Relaxed structures: P42/mnm CoGa3(100) on P6222 CrSi2(10-10)

2 cells of CoGa3(100) on 3 of CrSi2(10-10), with [010] along [0001]; the film is strained by +2.9% and +2.4% in the plane and −1.8% along its normal. The learned potential PET-MAD placed the film on the substrate, for up to three pairs of terminations. DFT then relaxed up to 6 Å on each side of the interface, with the rest of the substrate held and the rest of the film rigid, and the same atoms of each slab alone.

The interface (16 Co, 54 Cr, 48 Ga and 108 Si atoms), relaxed in r2SCAN+rVV10:
226
Lattice="0 6.3101 0 -13.0823 0 0 0 0 48" pbc="T T F"
Cr -11.972 0.028 6.647
Cr -7.612 0.028 6.647
Cr -3.251 0.028 6.647
Si -10.937 2.088 7.055
Si -6.576 2.088 7.055
Si -2.215 2.088 7.055
Si -9.769 0.008 7.594
Si -5.408 0.008 7.594
Si -1.047 0.008 7.594
Si -12.19 4.188 7.553
Si -7.829 4.188 7.553
Si -3.469 4.188 7.553
Cr -8.744 2.137 8.409
Cr -4.384 2.137 8.409
Cr -0.023 2.137 8.409
Si -9.841 4.228 9.027
Si -5.481 4.228 9.027
Si -1.12 4.228 9.027
Si -11.957 6.266 8.952
Si -7.596 6.266 8.952
Si -3.236 6.266 8.952
Si -10.911 2.101 9.567
Si -6.55 2.101 9.567
Si -2.189 2.101 9.567
Cr -11.994 4.21 10.301
Cr -7.633 4.21 10.301
Cr -3.273 4.21 10.301
Cr -9.805 6.309 10.282
Cr -5.445 6.309 10.282
Cr -1.084 6.309 10.282
Si -8.727 2.105 10.877
Si -4.366 2.105 10.877
Si -0.005 2.105 10.877
Si -11.998 0.006 11.501
Si -7.638 0.006 11.501
Si -3.277 0.006 11.501
Si -9.803 4.206 11.523
Si -5.443 4.206 11.523
Si -1.082 4.206 11.523
Cr -10.902 2.103 12.151
Cr -6.541 2.103 12.151
Cr -2.18 2.103 12.151
Si -9.809 0 12.779
Si -5.448 0 12.779
Si -1.087 0 12.779
Si -11.995 4.207 12.779
Si -7.635 4.207 12.779
Si -3.274 4.207 12.779
Si -8.722 2.103 13.406
Si -4.361 2.103 13.406
Si 0 2.103 13.406
Cr -11.992 0 14.039
Cr -7.631 0 14.039
Cr -3.271 0 14.039
Cr -9.812 4.207 14.039
Cr -5.451 4.207 14.039
Cr -1.09 4.207 14.039
Si -10.902 2.103 14.673
Si -6.541 2.103 14.673
Si -2.18 2.103 14.673
Si -9.815 0 15.3
Si -5.454 0 15.3
Si -1.093 0 15.3
Si -11.989 4.207 15.3
Si -7.628 4.207 15.3
Si -3.267 4.207 15.3
Cr -8.722 2.103 15.928
Cr -4.361 2.103 15.928
Cr 0 2.103 15.928
Si -11.989 0 16.555
Si -7.628 0 16.555
Si -3.267 0 16.555
Si -9.815 4.207 16.555
Si -5.454 4.207 16.555
Si -1.093 4.207 16.555
Si -10.902 2.103 17.183
Si -6.541 2.103 17.183
Si -2.18 2.103 17.183
Cr -9.812 0 17.816
Cr -5.451 0 17.816
Cr -1.09 0 17.816
Cr -11.992 4.207 17.816
Cr -7.631 4.207 17.816
Cr -3.271 4.207 17.816
Si -8.722 2.103 18.449
Si -4.361 2.103 18.449
Si 0 2.103 18.449
Si -11.995 0 19.077
Si -7.635 0 19.077
Si -3.274 0 19.077
Si -9.809 4.207 19.077
Si -5.448 4.207 19.077
Si -1.087 4.207 19.077
Cr -10.902 2.103 19.704
Cr -6.541 2.103 19.704
Cr -2.18 2.103 19.704
Si -9.809 0 20.332
Si -5.448 0 20.332
Si -1.087 0 20.332
Si -11.995 4.207 20.332
Si -7.635 4.207 20.332
Si -3.274 4.207 20.332
Si -8.722 2.103 20.959
Si -4.361 2.103 20.959
Si 0 2.103 20.959
Cr -11.992 0 21.593
Cr -7.631 0 21.593
Cr -3.271 0 21.593
Cr -9.812 4.207 21.593
Cr -5.451 4.207 21.593
Cr -1.09 4.207 21.593
Si -10.902 2.103 22.226
Si -6.541 2.103 22.226
Si -2.18 2.103 22.226
Si -9.815 0 22.853
Si -5.454 0 22.853
Si -1.093 0 22.853
Si -11.989 4.207 22.853
Si -7.628 4.207 22.853
Si -3.267 4.207 22.853
Cr -13.079 2.109 23.478
Cr -8.722 2.114 23.476
Cr -4.36 2.102 23.465
Si -11.988 0.006 24.121
Si -7.63 0.005 24.1
Si -3.261 0 24.097
Si -9.813 4.214 24.13
Si -5.449 4.192 24.087
Si -1.091 4.205 24.124
Si -10.909 2.118 24.746
Si -6.547 2.097 24.738
Si -2.172 2.096 24.744
Cr -3.269 4.194 25.335
Cr -5.458 6.299 25.323
Cr -9.805 0.025 25.374
Cr -11.983 4.231 25.378
Cr -7.621 4.213 25.371
Cr -1.087 6.301 25.367
Si -4.349 2.069 26.005
Si -0.003 2.129 26.021
Si -8.728 2.132 26.055
Si -7.647 0.009 26.579
Si -5.428 4.196 26.588
Si -3.278 6.261 26.596
Si -12.032 0.002 26.652
Si -9.826 4.264 26.693
Si -1.049 4.251 26.699
Cr -10.939 2.147 27.241
Cr -2.193 2.077 27.187
Cr -6.516 2.058 27.258
Si -3.278 4.105 27.864
Si -5.521 6.248 27.919
Si -9.943 0.039 28.003
Si -7.579 4.205 27.976
Si -1.158 0.034 28.093
Si -11.979 4.322 28.218
Si -4.304 2.001 28.506
Si -8.768 2.194 28.514
Si -0.058 2.17 28.495
Co -3.42 6.179 28.877
Cr -5.422 4.083 28.993
Cr -9.771 4.281 29.104
Cr -1.166 4.252 29.136
Ga -10.83 2.06 29.879
Co -8.874 0.509 29.983
Ga -6.692 1.842 29.974
Ga -3.309 3.868 30.444
Ga -7.549 4.821 30.481
Ga -5.076 5.989 30.728
Ga -1.098 2.421 30.84
Ga -2.443 0.307 31.017
Ga -0.161 5.579 30.997
Co -12.012 3.581 31.229
Ga -10.456 5.562 31.167
Co -5.563 3.678 31.37
Ga -8.647 1.478 32.049
Ga -11.991 1.455 32.185
Ga -5.496 1.602 32.409
Ga -10.463 3.63 33.036
Ga -7.198 3.935 33.021
Ga -3.826 3.729 33.059
Ga -0.464 3.716 33.122
Co -11.97 5.633 33.075
Co -5.404 5.685 33.133
Ga -3.486 0.569 33.901
Ga -0.736 0.557 34.03
Ga -7.193 0.504 34.189
Ga -10.288 0.558 34.217
Co -8.738 2.523 34.181
Co -2.141 2.557 34.298
Ga -8.705 4.696 35.147
Ga -2.164 4.696 35.147
Ga -11.975 4.697 35.153
Ga -5.434 4.697 35.153
Co -8.719 0.541 36.089
Co -2.178 0.541 36.089
Ga -7.133 2.482 36.074
Ga -0.592 2.482 36.074
Ga -10.25 2.554 36.084
Ga -3.709 2.554 36.084
Co -11.983 3.714 37.251
Co -5.442 3.714 37.251
Ga -10.398 5.633 37.292
Ga -3.857 5.633 37.292
Ga -6.99 5.704 37.268
Ga -0.449 5.704 37.268
Ga -8.748 1.564 38.122
Ga -2.207 1.564 38.122
Ga -11.938 1.563 38.191
Ga -5.397 1.563 38.191
Ga -7.008 3.677 39.091
Ga -0.467 3.677 39.091
Co -11.992 5.724 39.114
Co -5.451 5.724 39.114
Ga -10.535 3.774 39.391
Ga -3.994 3.774 39.391
Co -8.737 2.465 40.149
Co -2.196 2.465 40.149
Ga -10.23 0.602 40.297
Ga -7.236 0.648 40.308
Ga -3.689 0.602 40.297
Ga -0.695 0.648 40.308
Ga -8.517 4.558 41.192
Ga -1.976 4.558 41.192
Ga -12.367 4.794 41.402
Ga -5.826 4.794 41.402

The strained slab of P42/mnm CoGa3(100) alone (16 Co and 48 Ga atoms), relaxed in r2SCAN+rVV10:
64
Lattice="0 6.3101 0 -13.0823 0 0 0 0 25.6" pbc="T T F"
Ga -10.262 2.456 7.146
Ga -7.022 2.457 7.149
Ga -3.721 2.456 7.146
Ga -0.481 2.457 7.149
Co -8.642 0.778 7.213
Co -2.1 0.778 7.212
Ga -10.386 5.584 7.905
Ga -6.895 5.585 7.903
Ga -3.845 5.584 7.904
Ga -0.354 5.584 7.903
Co -11.912 3.675 8.262
Co -5.37 3.675 8.262
Ga -11.909 1.505 9.238
Ga -5.367 1.505 9.238
Ga -8.652 1.426 9.303
Ga -2.111 1.426 9.303
Ga -10.346 3.765 10.089
Ga -6.934 3.765 10.089
Ga -3.805 3.765 10.088
Ga -0.393 3.765 10.089
Co -11.907 5.669 10.08
Co -5.366 5.669 10.08
Ga -10.258 0.582 11.317
Ga -7.049 0.557 11.292
Ga -3.717 0.582 11.317
Ga -0.508 0.557 11.292
Co -8.639 2.594 11.278
Co -2.098 2.594 11.277
Ga -11.908 4.743 12.207
Ga -8.638 4.742 12.201
Ga -5.367 4.743 12.207
Ga -2.097 4.742 12.201
Co -8.652 0.587 13.142
Co -2.111 0.587 13.142
Ga -7.066 2.528 13.128
Ga -0.525 2.528 13.128
Ga -10.183 2.6 13.138
Ga -3.642 2.6 13.138
Co -11.916 3.76 14.304
Co -5.375 3.76 14.304
Ga -10.331 5.679 14.346
Ga -3.79 5.679 14.346
Ga -6.923 5.751 14.322
Ga -0.382 5.751 14.322
Ga -11.871 1.609 15.244
Ga -8.681 1.61 15.175
Ga -5.33 1.609 15.244
Ga -2.14 1.61 15.175
Ga -6.942 3.723 16.145
Ga -0.4 3.723 16.145
Co -11.925 5.77 16.167
Co -5.384 5.77 16.167
Ga -10.468 3.82 16.445
Ga -3.927 3.82 16.445
Co -8.67 2.511 17.203
Co -2.129 2.511 17.203
Ga -10.163 0.648 17.35
Ga -3.622 0.648 17.35
Ga -7.169 0.694 17.362
Ga -0.628 0.694 17.362
Ga -8.45 4.604 18.246
Ga -1.909 4.604 18.246
Ga -12.301 4.84 18.456
Ga -5.759 4.84 18.456

The interface (16 Co, 54 Cr, 48 Ga and 108 Si atoms), relaxed in r2SCAN+rVV10:
226
Lattice="0 6.3101 0 -13.0823 0 0 0 0 48" pbc="T T F"
Cr -11.972 0.028 6.948
Cr -7.612 0.028 6.948
Cr -3.251 0.028 6.948
Si -10.937 2.088 7.356
Si -6.576 2.088 7.356
Si -2.215 2.088 7.356
Si -9.769 0.008 7.895
Si -5.408 0.008 7.895
Si -1.047 0.008 7.895
Si -12.19 4.188 7.855
Si -7.829 4.188 7.855
Si -3.469 4.188 7.855
Cr -8.744 2.137 8.71
Cr -4.384 2.137 8.71
Cr -0.023 2.137 8.71
Si -9.841 4.228 9.328
Si -5.481 4.228 9.328
Si -1.12 4.228 9.328
Si -11.957 6.266 9.253
Si -7.596 6.266 9.253
Si -3.236 6.266 9.253
Si -10.911 2.101 9.868
Si -6.55 2.101 9.868
Si -2.189 2.101 9.868
Cr -11.994 4.21 10.602
Cr -7.633 4.21 10.602
Cr -3.273 4.21 10.602
Cr -9.805 6.309 10.584
Cr -5.445 6.309 10.584
Cr -1.084 6.309 10.584
Si -8.727 2.105 11.179
Si -4.366 2.105 11.179
Si -0.005 2.105 11.179
Si -11.998 0.006 11.802
Si -7.638 0.006 11.802
Si -3.277 0.006 11.802
Si -9.803 4.206 11.825
Si -5.443 4.206 11.825
Si -1.082 4.206 11.825
Cr -10.902 2.103 12.452
Cr -6.541 2.103 12.452
Cr -2.18 2.103 12.452
Si -9.809 0 13.08
Si -5.448 0 13.08
Si -1.087 0 13.08
Si -11.995 4.207 13.08
Si -7.635 4.207 13.08
Si -3.274 4.207 13.08
Si -8.722 2.103 13.708
Si -4.361 2.103 13.708
Si 0 2.103 13.708
Cr -11.992 0 14.341
Cr -7.631 0 14.341
Cr -3.271 0 14.341
Cr -9.812 4.207 14.341
Cr -5.451 4.207 14.341
Cr -1.09 4.207 14.341
Si -10.902 2.103 14.974
Si -6.541 2.103 14.974
Si -2.18 2.103 14.974
Si -9.815 0 15.601
Si -5.454 0 15.601
Si -1.093 0 15.601
Si -11.989 4.207 15.601
Si -7.628 4.207 15.601
Si -3.267 4.207 15.601
Cr -8.722 2.103 16.229
Cr -4.361 2.103 16.229
Cr 0 2.103 16.229
Si -11.989 0 16.857
Si -7.628 0 16.857
Si -3.267 0 16.857
Si -9.815 4.207 16.857
Si -5.454 4.207 16.857
Si -1.093 4.207 16.857
Si -10.902 2.103 17.484
Si -6.541 2.103 17.484
Si -2.18 2.103 17.484
Cr -9.812 0 18.117
Cr -5.451 0 18.117
Cr -1.09 0 18.117
Cr -11.992 4.207 18.117
Cr -7.631 4.207 18.117
Cr -3.271 4.207 18.117
Si -8.722 2.103 18.75
Si -4.361 2.103 18.75
Si 0 2.103 18.75
Si -11.995 0 19.378
Si -7.635 0 19.378
Si -3.274 0 19.378
Si -9.809 4.207 19.378
Si -5.448 4.207 19.378
Si -1.087 4.207 19.378
Cr -10.902 2.103 20.006
Cr -6.541 2.103 20.006
Cr -2.18 2.103 20.006
Si -9.809 0 20.633
Si -5.448 0 20.633
Si -1.087 0 20.633
Si -11.995 4.207 20.633
Si -7.635 4.207 20.633
Si -3.274 4.207 20.633
Si -8.722 2.103 21.261
Si -4.361 2.103 21.261
Si 0 2.103 21.261
Cr -11.992 0 21.894
Cr -7.631 0 21.894
Cr -3.271 0 21.894
Cr -9.812 4.207 21.894
Cr -5.451 4.207 21.894
Cr -1.09 4.207 21.894
Si -10.902 2.103 22.527
Si -6.541 2.103 22.527
Si -2.18 2.103 22.527
Si -9.815 0 23.155
Si -5.454 0 23.155
Si -1.093 0 23.155
Si -11.989 4.207 23.155
Si -7.628 4.207 23.155
Si -3.267 4.207 23.155
Cr -13.079 2.093 23.788
Cr -8.724 2.101 23.767
Cr -4.351 2.113 23.775
Si -7.632 0.001 24.377
Si -3.259 0.001 24.404
Si -9.824 4.19 24.415
Si -5.448 4.202 24.395
Si -1.087 4.189 24.426
Si -11.993 6.292 24.443
Si -6.54 2.111 25.009
Si -10.904 2.073 25.057
Si -2.172 2.09 25.064
Cr -5.437 0.007 25.6
Cr -7.641 4.211 25.638
Cr -11.998 4.169 25.672
Cr -3.244 4.204 25.682
Cr -9.818 6.277 25.675
Cr -1.086 6.287 25.694
Si -8.726 2.091 26.301
Si -4.356 2.119 26.341
Si -13.059 2.068 26.363
Si -7.661 6.305 26.83
Si -5.429 4.261 26.913
Si -3.249 6.29 26.893
Si -9.845 4.151 26.968
Si -1.067 4.166 27.016
Si -12.058 6.212 27.004
Cr -6.545 2.133 27.394
Cr -10.874 2.016 27.572
Cr -2.236 2.023 27.615
Si -5.514 0.117 28.043
Si -7.621 4.142 28.188
Si -3.28 4.191 28.284
Si -9.903 6.192 28.294
Si -1.112 6.22 28.389
Si -11.919 4.186 28.558
Si -8.629 2.028 28.801
Si -0.065 2.159 28.84
Si -4.708 2.307 28.943
Cr -5.514 4.529 29.278
Cr -9.686 4.035 29.411
Cr -1.22 4.088 29.464
Ga -7.768 6.22 29.878
Ga -11.363 1.169 30.06
Ga -2.442 1.713 30.133
Ga -5.012 0.3 30.681
Ga -3.469 4.472 30.832
Co -11.933 3.322 30.888
Ga -7.4 3.893 30.889
Ga -0.008 5.588 30.944
Co -5.263 2.677 31.144
Ga -10.614 5.379 31.247
Ga -9.804 2.184 31.776
Ga -0.473 1.907 31.955
Co -2.058 6.205 31.987
Ga -7.048 1.553 32.09
Co -8.572 6.026 32.162
Ga -3.674 1.784 32.488
Ga -1.859 3.993 32.937
Ga -5.341 4.03 32.985
Ga -11.899 3.899 33.085
Ga -8.528 4.008 33.321
Ga -10.201 6.201 33.919
Ga -0.449 6.203 33.903
Co -8.618 1.774 33.973
Co -1.959 1.821 34.013
Ga -3.426 5.984 34.01
Ga -7.034 6.11 34.032
Ga -6.843 2.942 35.146
Ga -10.303 2.983 35.146
Co -11.872 4.985 35.141
Co -5.265 4.964 35.115
Ga -3.663 3.027 35.163
Ga -0.354 3.019 35.206
Ga -11.834 0.815 36.079
Ga -8.564 0.816 36.085
Ga -5.293 0.815 36.079
Ga -2.023 0.816 36.085
Co -11.833 2.965 36.989
Co -5.291 2.965 36.989
Ga -10.264 4.993 37.005
Ga -6.877 4.973 36.989
Ga -3.723 4.993 37.005
Ga -0.335 4.973 36.989
Ga -10.156 1.743 38.194
Ga -6.969 1.743 38.198
Ga -3.615 1.743 38.194
Ga -0.428 1.743 38.198
Co -8.561 6.163 38.174
Co -2.019 6.163 38.174
Ga -11.84 4.035 39.01
Ga -5.299 4.035 39.01
Ga -8.566 4.035 39.074
Ga -2.025 4.035 39.074
Co -8.567 1.845 39.992
Co -2.026 1.845 39.992
Ga -10.116 6.274 40.395
Ga -7.018 6.263 40.388
Ga -3.575 6.274 40.395
Ga -0.477 6.263 40.388
Ga -10.214 3.063 41.14
Ga -6.918 3.066 41.143
Ga -3.673 3.063 41.14
Ga -0.377 3.066 41.143
Co -11.837 4.736 41.066
Co -5.296 4.736 41.066

The strained slab of P42/mnm CoGa3(100) alone (16 Co and 48 Ga atoms), relaxed in r2SCAN+rVV10:
64
Lattice="0 6.3101 0 -13.0823 0 0 0 0 25.6" pbc="T T F"
Ga -10.823 1.697 6.938
Ga -7.034 2.649 7.096
Ga -8.552 0.637 7.363
Ga -5.222 0.715 7.694
Ga -6.692 4.928 8.204
Ga -0.346 4.66 8.423
Co -11.793 3.02 8.506
Ga -10.18 4.68 8.468
Ga -3.704 4.768 8.488
Co -5.189 2.884 8.577
Ga -0.398 1.453 9.073
Ga -3.345 1.642 9.393
Ga -10.096 1.667 9.606
Co -1.918 5.943 9.601
Co -8.534 5.961 9.585
Ga -6.947 1.626 9.669
Ga -8.439 3.824 10.531
Ga -11.868 3.788 10.609
Ga -5.279 3.843 10.588
Ga -1.919 3.799 10.592
Ga -10.077 6.011 11.443
Ga -3.512 6.023 11.442
Ga -0.362 6.1 11.421
Co -1.984 1.648 11.466
Co -8.52 1.684 11.5
Ga -6.989 5.993 11.471
Ga -3.667 2.873 12.637
Co -11.785 4.863 12.644
Co -5.24 4.87 12.638
Ga -0.286 2.843 12.659
Ga -10.198 2.892 12.656
Ga -6.841 2.876 12.682
Ga -11.785 0.701 13.575
Ga -8.515 0.702 13.581
Ga -5.244 0.701 13.575
Ga -1.974 0.702 13.581
Co -11.783 2.851 14.485
Co -5.242 2.851 14.485
Ga -10.215 4.879 14.501
Ga -6.827 4.859 14.485
Ga -3.674 4.879 14.501
Ga -0.286 4.859 14.485
Ga -10.107 1.629 15.69
Ga -6.92 1.629 15.694
Ga -3.566 1.629 15.69
Ga -0.379 1.629 15.694
Co -8.511 6.049 15.67
Co -1.97 6.049 15.67
Ga -11.791 3.921 16.506
Ga -5.25 3.921 16.506
Ga -8.517 3.921 16.57
Ga -1.976 3.921 16.57
Co -8.518 1.731 17.488
Co -1.977 1.731 17.488
Ga -6.969 6.149 17.884
Ga -0.428 6.149 17.884
Ga -10.067 6.16 17.891
Ga -3.526 6.16 17.891
Ga -10.165 2.949 18.636
Ga -3.624 2.949 18.636
Ga -6.869 2.952 18.639
Ga -0.327 2.952 18.639
Co -11.788 4.622 18.562
Co -5.247 4.622 18.562

The interface (16 Co, 54 Cr, 48 Ga and 108 Si atoms), relaxed in r2SCAN+rVV10:
226
Lattice="0 6.3101 0 -13.0823 0 0 0 0 48" pbc="T T F"
Cr -11.972 0.028 6.694
Cr -7.612 0.028 6.694
Cr -3.251 0.028 6.694
Si -10.937 2.088 7.101
Si -6.576 2.088 7.101
Si -2.215 2.088 7.101
Si -9.769 0.008 7.64
Si -5.408 0.008 7.64
Si -1.047 0.008 7.64
Si -12.19 4.188 7.6
Si -7.829 4.188 7.6
Si -3.469 4.188 7.6
Cr -8.744 2.137 8.456
Cr -4.384 2.137 8.456
Cr -0.023 2.137 8.456
Si -11.957 6.266 8.998
Si -7.596 6.266 8.998
Si -3.236 6.266 8.998
Si -9.841 4.228 9.074
Si -5.481 4.228 9.074
Si -1.12 4.228 9.074
Si -10.911 2.101 9.614
Si -6.55 2.101 9.614
Si -2.189 2.101 9.614
Cr -11.994 4.21 10.347
Cr -7.633 4.21 10.347
Cr -3.273 4.21 10.347
Cr -9.805 6.309 10.329
Cr -5.445 6.309 10.329
Cr -1.084 6.309 10.329
Si -8.727 2.105 10.924
Si -4.366 2.105 10.924
Si -0.005 2.105 10.924
Si -11.998 0.006 11.547
Si -7.638 0.006 11.547
Si -3.277 0.006 11.547
Si -9.803 4.206 11.57
Si -5.443 4.206 11.57
Si -1.082 4.206 11.57
Cr -10.902 2.103 12.198
Cr -6.541 2.103 12.198
Cr -2.18 2.103 12.198
Si -9.809 0 12.825
Si -5.448 0 12.825
Si -1.087 0 12.825
Si -11.995 4.207 12.825
Si -7.635 4.207 12.825
Si -3.274 4.207 12.825
Si -8.722 2.103 13.453
Si -4.361 2.103 13.453
Si 0 2.103 13.453
Cr -11.992 0 14.086
Cr -7.631 0 14.086
Cr -3.271 0 14.086
Cr -9.812 4.207 14.086
Cr -5.451 4.207 14.086
Cr -1.09 4.207 14.086
Si -10.902 2.103 14.719
Si -6.541 2.103 14.719
Si -2.18 2.103 14.719
Si -9.815 0 15.347
Si -5.454 0 15.347
Si -1.093 0 15.347
Si -11.989 4.207 15.347
Si -7.628 4.207 15.347
Si -3.267 4.207 15.347
Cr -8.722 2.103 15.974
Cr -4.361 2.103 15.974
Cr 0 2.103 15.974
Si -11.989 0 16.602
Si -7.628 0 16.602
Si -3.267 0 16.602
Si -9.815 4.207 16.602
Si -5.454 4.207 16.602
Si -1.093 4.207 16.602
Si -10.902 2.103 17.23
Si -6.541 2.103 17.23
Si -2.18 2.103 17.23
Cr -9.812 0 17.863
Cr -5.451 0 17.863
Cr -1.09 0 17.863
Cr -11.992 4.207 17.863
Cr -7.631 4.207 17.863
Cr -3.271 4.207 17.863
Si -8.722 2.103 18.496
Si -4.361 2.103 18.496
Si 0 2.103 18.496
Si -11.995 0 19.123
Si -7.635 0 19.123
Si -3.274 0 19.123
Si -9.809 4.207 19.123
Si -5.448 4.207 19.123
Si -1.087 4.207 19.123
Cr -10.902 2.103 19.751
Cr -6.541 2.103 19.751
Cr -2.18 2.103 19.751
Si -9.809 0 20.378
Si -5.448 0 20.378
Si -1.087 0 20.378
Si -11.995 4.207 20.378
Si -7.635 4.207 20.378
Si -3.274 4.207 20.378
Si -8.722 2.103 21.006
Si -4.361 2.103 21.006
Si 0 2.103 21.006
Cr -11.992 0 21.639
Cr -7.631 0 21.639
Cr -3.271 0 21.639
Cr -9.812 4.207 21.639
Cr -5.451 4.207 21.639
Cr -1.09 4.207 21.639
Si -10.902 2.103 22.272
Si -6.541 2.103 22.272
Si -2.18 2.103 22.272
Si -9.815 0 22.9
Si -5.454 0 22.9
Si -1.093 0 22.9
Si -11.989 4.207 22.9
Si -7.628 4.207 22.9
Si -3.267 4.207 22.9
Cr -8.717 2.106 23.514
Cr -4.357 2.101 23.525
Cr -0.002 2.109 23.524
Si -11.993 0.006 24.132
Si -9.813 4.201 24.133
Si -5.449 4.201 24.163
Si -1.104 4.207 24.168
Si -7.628 6.309 24.157
Si -3.27 6.305 24.192
Si -10.904 2.107 24.78
Si -6.531 2.095 24.782
Si -2.182 2.101 24.796
Cr -9.815 0.002 25.373
Cr -1.097 0.002 25.42
Cr -12.012 4.213 25.397
Cr -7.627 4.194 25.396
Cr -3.275 4.195 25.432
Cr -5.441 6.295 25.421
Si -8.708 2.096 26.057
Si -4.343 2.092 26.072
Si -0.006 2.114 26.069
Si -12.002 0.003 26.605
Si -9.826 4.207 26.617
Si -5.423 4.16 26.727
Si -1.143 4.212 26.724
Si -7.598 6.299 26.662
Si -3.348 6.281 26.778
Cr -10.913 2.091 27.232
Cr -6.533 2.062 27.283
Cr -2.141 2.108 27.359
Si -7.665 4.143 27.936
Si -12.009 4.174 27.911
Si -9.671 6.305 27.902
Si -1.122 6.305 27.951
Si -5.463 6.183 28.086
Si -3.279 4.155 28.246
Si -4.364 1.972 28.542
Si -8.867 2.114 28.599
Si -0.048 2.184 28.582
Cr -9.909 4.23 28.981
Cr -5.582 4.037 29.169
Cr -1.054 4.286 29.205
Ga -11.767 0.157 29.361
Ga -6.712 1.631 29.795
Co -2.972 2.638 30.151
Ga -7.984 5.046 30.241
Ga -2.014 0.159 30.431
Co -9.663 2.82 30.647
Ga -11.825 4.065 30.583
Ga -4.107 5.205 30.602
Ga -0.778 2.213 31.149
Co -6.288 6.061 31.42
Ga -4.589 1.55 31.453
Co -12.898 6.039 31.484
Ga -11.114 1.426 31.675
Ga -6.257 3.652 31.826
Ga -8.217 1.488 31.887
Ga -2.807 3.686 32.285
Ga -9.55 4.199 32.364
Ga -13.021 4.046 32.918
Co -6.242 1.663 33.327
Ga -4.81 5.889 33.342
Ga -1.45 6.243 33.251
Co -12.829 1.701 33.368
Ga -7.594 5.786 33.422
Ga -11.389 5.956 33.49
Ga -11.043 2.876 34.429
Ga -4.606 2.936 34.423
Co -3.005 4.836 34.423
Ga -7.896 2.925 34.469
Co -9.508 4.871 34.526
Ga -1.489 2.801 34.561
Ga -12.828 0.704 35.444
Ga -9.556 0.703 35.438
Ga -6.286 0.704 35.444
Ga -3.015 0.703 35.438
Co -9.554 2.862 36.345
Co -3.013 2.862 36.345
Ga -11.141 4.853 36.342
Ga -4.6 4.853 36.342
Ga -7.986 4.872 36.358
Ga -1.445 4.872 36.358
Ga -11.241 1.671 37.549
Ga -7.867 1.674 37.546
Ga -4.699 1.671 37.549
Ga -1.325 1.674 37.546
Co -12.825 6.034 37.537
Co -6.284 6.034 37.537
Ga -9.562 3.93 38.382
Ga -3.021 3.93 38.382
Ga -12.825 3.891 38.468
Ga -6.284 3.891 38.468
Co -12.827 1.738 39.337
Co -6.286 1.738 39.337
Ga -11.363 6.077 39.586
Ga -7.745 6.086 39.595
Ga -4.822 6.077 39.586
Ga -1.204 6.086 39.595
Co -9.554 4.769 40.431
Co -3.013 4.769 40.431
Ga -11.068 2.886 40.537
Ga -8.036 2.888 40.531
Ga -4.526 2.886 40.537
Ga -1.495 2.888 40.531
Ga -9.564 0.626 41.353
Ga -3.022 0.626 41.353

The strained slab of P42/mnm CoGa3(100) alone (16 Co and 48 Ga atoms), relaxed in r2SCAN+rVV10:
64
Lattice="0 6.3101 0 -13.0823 0 0 0 0 25.6" pbc="T T F"
Ga -8.721 1.757 6.274
Ga -6.528 0.71 6.857
Ga -11.225 4.678 7.823
Ga -8.04 4.712 7.809
Ga -1.362 4.695 7.843
Co -9.628 3.015 7.902
Co -2.955 3.015 7.939
Ga -4.602 4.608 7.9
Ga -11.342 1.509 8.568
Ga -1.25 1.496 8.597
Ga -4.712 1.575 8.697
Co -6.275 5.886 8.909
Ga -7.949 1.688 9.021
Co -12.818 5.922 8.973
Ga -2.921 3.678 10.031
Ga -12.826 3.755 9.966
Ga -9.64 3.772 10.002
Ga -6.301 3.772 9.959
Co -12.84 1.609 10.813
Co -6.314 1.61 10.804
Ga -7.804 5.945 10.835
Ga -4.711 6.033 10.777
Ga -1.305 6.026 10.808
Ga -11.256 6.052 10.81
Ga -11.164 2.834 12.024
Ga -7.959 2.863 12.033
Ga -4.646 2.859 12.024
Co -9.564 4.86 12.01
Co -3.021 4.857 11.995
Ga -1.375 2.852 12.067
Ga -12.834 0.695 12.944
Ga -9.563 0.694 12.938
Ga -6.293 0.695 12.944
Ga -3.022 0.694 12.938
Co -9.561 2.853 13.845
Co -3.02 2.853 13.845
Ga -11.148 4.843 13.842
Ga -4.607 4.843 13.842
Ga -7.993 4.862 13.858
Ga -1.452 4.862 13.858
Ga -11.247 1.662 15.049
Ga -7.873 1.664 15.047
Ga -4.706 1.662 15.049
Ga -1.332 1.664 15.047
Co -12.832 6.025 15.037
Co -6.291 6.025 15.037
Ga -9.569 3.92 15.882
Ga -3.028 3.92 15.882
Ga -12.832 3.882 15.968
Ga -6.291 3.882 15.968
Co -12.834 1.729 16.837
Co -6.293 1.729 16.837
Ga -11.37 6.068 17.086
Ga -7.752 6.077 17.096
Ga -4.829 6.068 17.086
Ga -1.211 6.077 17.096
Co -9.561 4.759 17.932
Co -3.02 4.759 17.932
Ga -11.074 2.877 18.038
Ga -8.043 2.879 18.032
Ga -4.533 2.877 18.038
Ga -1.501 2.879 18.032
Ga -9.57 0.617 18.854
Ga -3.029 0.617 18.854
